Relaxed surfaces of Li2CuP (P63/mmc)

Miller indices refer to the conventional cell with roughly a = 4.0 Å, c = 7.7 Å. A slab's termination, or an adsorbate's site, needn't be the most stable one. Unless it was free, the lattice is the bulk crystal's, which may come from another functional.

A (11-20) slab with Li10P6 beyond the crystal's formula (Cu18Li46P24), relaxed in r2SCAN:
88
Lattice="7.7383 0 0 0 13.8395 0 0 0 24.1278" pbc="T T F"
Li 3.87 3.529 6.519
Li 0.623 2.335 6.892
Li 0.526 9.29 6.948
Li 6.919 4.744 7.023
Li 3.291 9.276 6.961
Li 7.123 11.529 7.004
P 5.914 2.462 7.111
P 1.743 4.558 7.054
P 5.782 9.358 7.116
P 1.899 11.402 7.113
Li 4.4 11.534 7.066
Cu 1.829 6.707 7.377
Li 4.338 1.137 8.411
Li 3.39 5.413 8.845
Li 4.552 7.929 8.818
Li 7.053 7.97 8.842
Li 6.964 1.148 8.906
Li 0.636 12.73 8.865
Cu 1.911 3.312 8.963
P 1.935 8.1 9.046
Li 3.127 12.688 8.988
P 1.849 1.075 9.135
Cu 5.762 3.484 9.091
Li 0.599 5.547 9.137
Cu 1.897 10.387 9.093
Cu 5.79 10.412 9.088
P 5.739 12.717 9.088
P 5.834 5.761 9.258
Li 3.26 2.183 10.929
Cu 5.719 0.101 11.011
Li 0.617 2.245 10.993
P 1.956 4.523 10.998
Cu 1.991 6.833 10.97
Li 0.633 9.168 11.031
Li 3.264 9.162 10.988
Li 4.513 11.57 11.043
Li 7.096 11.631 10.995
Li 4.517 4.634 11.102
Li 7.055 4.595 11.145
Cu 5.811 7.002 11.141
P 5.818 9.28 11.104
P 1.933 11.448 11.129
Cu 1.864 13.739 11.062
P 5.781 2.388 11.162
P 1.92 1.099 13.024
Cu 1.927 3.377 12.987
Li 3.221 5.746 13.026
Li 0.683 5.785 12.982
P 1.957 7.992 12.966
P 5.806 12.771 12.999
Li 4.474 1.217 13.139
Li 7.106 1.212 13.097
P 5.782 5.857 13.13
Li 7.121 8.135 13.135
Cu 2.019 10.278 13.117
Cu 5.874 10.48 13.066
Li 0.642 12.588 13.133
Li 3.225 12.649 13.085
Cu 5.747 3.547 13.157
Li 4.478 8.196 13.199
P 1.904 4.619 14.87
Li 7.139 4.833 14.991
Cu 1.977 6.896 15.037
P 5.89 9.305 14.993
P 1.999 11.502 15.04
Cu 1.949 13.807 15.04
Cu 5.842 13.832 15.034
P 5.803 2.279 15.082
Li 4.611 11.531 15.14
Cu 5.828 7.067 15.165
Li 0.774 9.231 15.222
Li 0.685 2.409 15.286
Li 3.187 2.45 15.309
Li 4.348 4.966 15.283
Li 7.103 11.489 15.263
Li 3.4 9.242 15.716
Cu 5.91 3.672 16.751
P 1.957 1.021 17.012
P 1.824 7.918 17.017
P 5.84 12.817 17.015
Li 0.819 5.636 17.105
P 5.996 5.822 17.074
Li 0.616 12.69 17.123
Li 3.338 12.685 17.061
Li 4.447 1.103 17.167
Li 7.212 1.089 17.18
Li 7.115 8.045 17.236
Li 3.868 6.85 17.608

A (11-20) slab with Li10P6 beyond the crystal's formula (Cu18Li46P24), relaxed in r2SCAN:
88
Lattice="7.7383 0 0 0 13.8395 0 0 0 24.1278" pbc="T T F"
Li 3.82 3.402 6.556
Li 7.059 4.623 6.938
Li 7.208 11.411 6.884
Li 0.767 2.221 7.008
Li 0.61 9.171 7.043
Li 4.433 11.461 6.96
P 5.955 2.378 7.063
P 1.782 4.507 7.13
Li 3.33 9.193 7.068
P 5.831 9.31 7.104
P 1.947 11.347 7.102
Cu 5.895 0.224 7.365
Li 3.371 5.778 8.458
Li 0.662 12.81 8.73
Li 3.163 12.792 8.839
Li 4.329 1.476 8.852
Li 0.742 5.782 8.946
Li 7.098 8.051 8.941
Cu 5.796 3.589 8.999
Li 4.607 8.06 8.984
Cu 5.839 10.391 9.044
P 5.787 12.679 9.042
Li 7.099 1.364 9.135
Cu 1.942 3.403 9.069
P 5.869 5.833 9.142
P 1.993 8.06 9.13
Cu 1.943 10.381 9.113
P 1.872 1.141 9.22
Li 4.46 4.728 10.946
Cu 5.726 0.101 10.981
P 5.747 2.403 11.044
Li 7.087 4.65 11.034
Li 3.25 9.197 11.038
Li 4.499 11.584 10.995
Li 7.145 11.638 10.964
Li 0.639 2.289 11.101
Li 3.19 2.263 11.091
P 1.93 4.557 11.097
Cu 2.019 6.843 11.065
Cu 5.86 7.004 11.058
Li 0.691 9.186 11.057
P 5.844 9.298 11.074
Cu 1.875 13.73 11.093
P 1.952 11.447 11.168
P 5.808 5.823 13.03
Li 4.548 8.117 13.036
Li 7.1 8.091 13.027
Cu 5.864 10.489 13.034
P 5.786 12.772 12.96
P 1.894 1.081 13.054
Li 4.488 1.182 13.089
Li 7.048 1.194 13.071
Cu 1.878 3.376 13.07
Cu 5.72 3.537 13.063
Li 0.652 5.73 13.094
P 1.992 7.977 13.084
Cu 2.012 10.278 13.147
Li 3.239 12.635 13.133
Li 3.278 5.651 13.182
Li 0.594 12.581 13.164
P 5.866 9.239 14.908
Cu 5.795 -0.001 15.015
P 5.745 2.319 14.998
P 1.869 4.546 14.986
Li 0.639 9.016 14.993
Li 3.131 2.32 15.143
Cu 1.942 6.791 15.128
Cu 5.796 6.977 15.059
P 1.952 11.54 15.086
Cu 1.899 13.828 15.084
Li 0.64 2.329 15.187
Li 6.997 4.598 15.181
Li 3.409 8.903 15.276
Li 4.575 11.427 15.289
Li 7.077 11.409 15.397
Li 4.367 4.602 15.67
Cu 1.843 10.155 16.763
P 1.907 1.07 17.024
P 5.956 5.873 16.998
P 5.791 12.872 17.026
Li 4.409 1.187 17.06
Li 7.128 1.209 17.085
P 1.783 8.001 17.065
Li 6.971 8.159 17.12
Li 0.679 5.757 17.19
Li 0.53 12.808 17.244
Li 3.306 12.758 17.167
Li 3.918 6.977 17.572

A (11-20) slab with CuP beyond the crystal's formula (Cu12Li22P12), relaxed in r2SCAN:
46
Lattice="6.9197 0 0 0 7.7383 0 0 0 24.1278" pbc="T T F"
Li 3.459 3.87 6.659
Li 4.559 0.725 6.951
Li 2.36 7.013 6.953
P 2.327 1.756 7.079
P 4.591 5.983 7.079
Cu 0.186 1.379 7.384
Cu 6.734 6.36 7.384
Li 1.227 3.262 8.79
Li 5.694 4.474 8.786
Cu 3.486 1.917 9.043
Cu 3.434 5.819 9.044
P 5.766 1.937 9.08
P 1.153 5.801 9.08
Li 1.339 0.549 9.212
Li 5.58 7.188 9.211
Cu 0.037 1.975 11.035
Li 4.65 3.25 11.01
Li 2.27 4.489 11.011
Cu 6.882 5.763 11.036
Li 4.602 0.705 11.122
P 2.35 1.954 11.088
P 4.57 5.785 11.088
Li 2.318 7.033 11.122
Li 1.142 0.705 13.005
P 5.81 1.954 13.039
P 1.11 5.785 13.04
Li 5.778 7.033 13.005
Cu 3.497 1.975 13.092
Li 1.19 3.25 13.117
Li 5.73 4.488 13.118
Cu 3.423 5.764 13.093
Li 4.8 0.55 14.916
Li 2.121 7.189 14.916
P 2.307 1.937 15.048
P 4.613 5.801 15.048
Cu 0.026 1.919 15.084
Cu 6.894 5.821 15.085
Li 4.685 3.264 15.342
Li 2.233 4.476 15.338
Cu 3.646 1.379 16.744
Cu 3.274 6.36 16.744
P 5.788 1.755 17.049
P 1.132 5.983 17.049
Li 1.1 0.725 17.174
Li 5.821 7.013 17.176
Li 0.001 3.868 17.469

A (11-20) slab with Li2P2 beyond the crystal's formula (Cu10Li22P12), relaxed in r2SCAN:
44
Lattice="6.9197 0 0 0 7.7383 0 0 0 24.1278" pbc="T T F"
Li 3.484 3.924 6.621
Li 2.425 7.175 6.863
Li 4.76 0.884 7.033
P 4.591 6.04 7.036
P 2.431 1.849 7.129
Cu 6.726 5.939 7.347
Li 1.021 3.364 8.406
Li 1.074 0.748 8.867
Li 5.493 4.427 8.914
Cu 3.39 5.862 8.951
Cu 3.48 1.982 9.099
P 1.13 5.866 9.073
Li 5.615 7.183 9.126
P 5.771 1.963 9.244
Li 2.193 4.449 10.9
P 4.525 5.798 11.012
Cu 6.824 5.795 10.987
Li 2.23 7.123 10.985
Li 4.614 0.687 11.122
Cu 0.09 1.973 11.136
Li 4.623 3.228 11.106
P 2.377 1.94 11.157
Li 5.757 4.51 13.022
P 1.083 5.798 12.971
Cu 3.37 5.765 12.992
Li 5.765 7.052 13.005
Li 1.23 0.616 13.143
Cu 3.555 1.944 13.141
P 5.855 1.94 13.116
Li 1.267 3.289 13.228
P 4.608 5.776 14.884
Li 4.765 0.556 15.002
Cu 6.9 5.756 15.029
P 2.33 1.872 15.055
Cu 0.07 1.876 15.177
Li 4.887 3.311 15.214
Li 2.386 6.99 15.261
Li 2.438 4.374 15.722
Cu 3.653 1.8 16.781
P 1.029 5.889 16.999
P 5.789 1.698 17.092
Li 5.619 6.855 17.095
Li 1.035 0.563 17.265
Li 6.896 3.814 17.507
